Relaxed structures: MgTiO3

A uniaxial stress strained MgTiO3 along [0001]. Positive strain is tensile. The atoms and the rest of the lattice relaxed, so that the only stress is the imposed one.

MgTiO3 (R3c), relaxed in SCAN (VASP):
{"group": "R3c", "cell": {"a": 5.06, "c": 13.695}, "sites": [["Mg", "6a", 0, 0, 0.4993], ["O", "18b", 0.0144, 0.3757, 0.0588], ["Ti", "6a", 0, 0, 0.2858]]}

MgTiO3 (R3c), -0.5% uniaxial strain along [0001], relaxed in r2SCAN (VASP):
{"group": "R3c", "cell": {"a": 5.073, "c": 13.664}, "sites": [["Mg", "6a", 0, 0, 0.4994], ["O", "18b", 0.0143, 0.3757, 0.0588], ["Ti", "6a", 0, 0, 0.2857]]}

MgTiO3 (R3c), -0.5% uniaxial strain along [0001], relaxed in PBEsol (VASP):
{"group": "R3c", "cell": {"a": 5.074, "c": 13.627}, "sites": [["Mg", "6a", 0, 0, 0.0002], ["O", "18b", 0.0138, 0.3778, 0.0586], ["Ti", "6a", 0, 0, 0.2856]]}

MgTiO3 (R3c), -0.5% uniaxial strain along [0001], relaxed in SCAN (VASP):
{"group": "R3c", "cell": {"a": 5.066, "c": 13.626}, "sites": [["Mg", "6a", 0, 0, 0.4996], ["O", "18b", 0.0145, 0.376, 0.0587], ["Ti", "6a", 0, 0, 0.2858]]}

MgTiO3 (R3c), -1% uniaxial strain along [0001], relaxed in r2SCAN (VASP):
{"group": "R3c", "cell": {"a": 5.078, "c": 13.595}, "sites": [["Mg", "6a", 0, 0, 0.4997], ["O", "18b", 0.0145, 0.3759, 0.0587], ["Ti", "6a", 0, 0, 0.2857]]}

MgTiO3 (R3c), -1% uniaxial strain along [0001], relaxed in PBEsol (VASP):
{"group": "R3c", "cell": {"a": 5.08, "c": 13.559}, "sites": [["Mg", "6a", 0, 0, 0.0006], ["O", "18b", 0.0139, 0.378, 0.0585], ["Ti", "6a", 0, 0, 0.2856]]}

MgTiO3 (R3c), -1% uniaxial strain along [0001], relaxed in SCAN (VASP):
{"group": "R3c", "cell": {"a": 5.071, "c": 13.558}, "sites": [["Mg", "6a", 0, 0, 0.0001], ["O", "18b", 0.0429, 0.3479, 0.2747], ["Ti", "6a", 0, 0, 0.2141]]}

MgTiO3 (R3c), -1.5% uniaxial strain along [0001], relaxed in r2SCAN (VASP):
{"group": "R3c", "cell": {"a": 5.084, "c": 13.526}, "sites": [["Mg", "6a", 0, 0, 0], ["O", "18b", 0.0147, 0.3762, 0.0586], ["Ti", "6a", 0, 0, 0.2857]]}

MgTiO3 (R3c), -1.5% uniaxial strain along [0001], relaxed in PBEsol (VASP):
{"group": "R3c", "cell": {"a": 5.086, "c": 13.49}, "sites": [["Mg", "6a", 0, 0, 0.0009], ["O", "18b", 0.0141, 0.3782, 0.0584], ["Ti", "6a", 0, 0, 0.2855]]}

MgTiO3 (R3c), -1.5% uniaxial strain along [0001], relaxed in SCAN (VASP):
{"group": "R3c", "cell": {"a": 5.076, "c": 13.489}, "sites": [["Mg", "6a", 0, 0, 0.4998], ["O", "18b", 0.0431, 0.348, 0.2749], ["Ti", "6a", 0, 0, 0.214]]}

MgTiO3 (R3c), -1.5% uniaxial strain along [0001], other dimensions held, relaxed in r2SCAN (VASP):
{"group": "R3c", "cell": {"a": 5.067, "c": 13.526}, "sites": [["Mg", "6a", 0, 0, 0.4999], ["O", "18b", 0.015, 0.3758, 0.0586], ["Ti", "6a", 0, 0, 0.2858]]}

MgTiO3 (R3c), -1.5% uniaxial strain along [0001], other dimensions held, relaxed in PBEsol (VASP):
{"group": "R3c", "cell": {"a": 5.068, "c": 13.49}, "sites": [["Mg", "6a", 0, 0, 0.0008], ["O", "18b", 0.0144, 0.3778, 0.0584], ["Ti", "6a", 0, 0, 0.2857]]}

MgTiO3 (R3c), -1.5% uniaxial strain along [0001], other dimensions held, relaxed in SCAN (VASP):
{"group": "R3c", "cell": {"a": 5.06, "c": 13.489}, "sites": [["Mg", "6a", 0, 0, 0], ["O", "18b", 0.015, 0.376, 0.0585], ["Ti", "6a", 0, 0, 0.2862]]}
